Relaxed surfaces of Sc2FeC2 (I4/mmm)

Miller indices refer to the conventional cell with roughly a = 3.3 Å, c = 12.0 Å. A slab's termination, or an adsorbate's site, needn't be the most stable one. Unless it was free, the lattice is the bulk crystal's, which may come from another functional.

A (110) slab (20 C, 10 Fe and 20 Sc atoms), relaxed in r2SCAN:
50
Lattice="4.6502 0 0 0 12.3482 0 0 0 24.2004" pbc="T T F"
C 0 1.847 7.432
C 2.325 4.327 7.432
C 2.325 8.021 7.432
C 0 10.501 7.432
Sc 2.325 2.013 7.483
Sc 0 4.161 7.483
Sc 0 8.187 7.483
Sc 2.325 10.335 7.483
Fe 0 0 7.697
Fe 2.325 6.174 7.697
Fe 2.325 0 9.569
Fe 0 6.174 9.569
C 2.325 1.899 9.751
Sc 0 1.971 9.801
Sc 2.325 4.204 9.801
C 0 4.275 9.751
C 0 8.073 9.751
Sc 2.325 8.145 9.801
Sc 0 10.378 9.801
C 2.325 10.449 9.751
Fe 0 0 12.1
C 0 1.882 12.1
Sc 2.325 1.954 12.1
Sc 0 4.22 12.1
C 2.325 4.292 12.1
Fe 2.325 6.174 12.1
Sc 0 8.128 12.1
C 2.325 8.056 12.1
Sc 2.325 10.394 12.1
C 0 10.466 12.1
C 2.325 1.899 14.45
Sc 0 1.971 14.399
Sc 2.325 4.204 14.399
C 0 4.275 14.45
C 0 8.073 14.45
Sc 2.325 8.145 14.399
Sc 0 10.378 14.399
C 2.325 10.449 14.45
Fe 2.325 0 14.631
Fe 0 6.174 14.631
Fe 0 0 16.503
Fe 2.325 6.174 16.503
Sc 2.325 2.013 16.717
Sc 0 4.161 16.717
Sc 0 8.187 16.717
Sc 2.325 10.335 16.717
C 0 1.847 16.769
C 2.325 4.327 16.769
C 2.325 8.021 16.769
C 0 10.501 16.769
